Relaxed crystal structures

CsVI3 (P63/mmc), relaxed in r2SCAN+U:
{"group": "P6_3/mmc", "cell": {"a": 8.252, "c": 6.878}, "sites": [["Cs", "2d", "1/3", "2/3", 0.75], ["V", "2a", 0, 0, 0], ["I", "6h", 0.1614, 0.3228, 0.25]]}

Cs3W2I9 (R3m), relaxed in r2SCAN+rVV10:
{"group": "R3m", "cell": {"a": 8.08, "c": 30.56}, "sites": [["Cs", "3a", 0, 0, 0.6667], ["Cs", "3a", 0, 0, 0.4501], ["Cs", "3a", 0, 0, 0.2143], ["W", "3a", 0, 0, 0.0593], ["W", "3a", 0, 0, 0.9394], ["I", "9b", 0.1581, 0.8419, -0.0006], ["I", "9b", 0.836, 0.164, 0.1082], ["I", "9b", 0.834, 0.166, 0.8921]]}

Cs3W2I9 (R3m), relaxed in r2SCAN+rVV10:
{"group": "R3m", "cell": {"a": 8.131, "c": 29.43}, "sites": [["Cs", "3a", 0, 0, 0.6667], ["Cs", "3a", 0, 0, 0.454], ["Cs", "3a", 0, 0, 0.2139], ["W", "3a", 0, 0, 0.0491], ["W", "3a", 0, 0, 0.9503], ["I", "9b", 0.1692, 0.8308, -0.0003], ["I", "9b", 0.8402, 0.1598, 0.1051], ["I", "9b", 0.8392, 0.1608, 0.895]]}

CsCrAs (P4/nmm), relaxed in r2SCAN+rVV10:
{"group": "P4/nmm", "origin": 2, "cell": {"a": 4.601, "c": 7.996}, "sites": [["Cs", "2c", 0.25, 0.25, 0.6457], ["Cr", "2a", 0.75, 0.25, 0], ["As", "2c", 0.25, 0.25, 0.1391]]}

CsCrH2 (I-42d), relaxed in r2SCAN+rVV10:
{"group": "I-42d", "cell": {"a": 6.02, "c": 8.39}, "sites": [["Cs", "4b", 0, 0, 0.5], ["Cr", "4a", 0, 0, 0], ["H", "8d", 0.047, 0.25, 0.125]]}
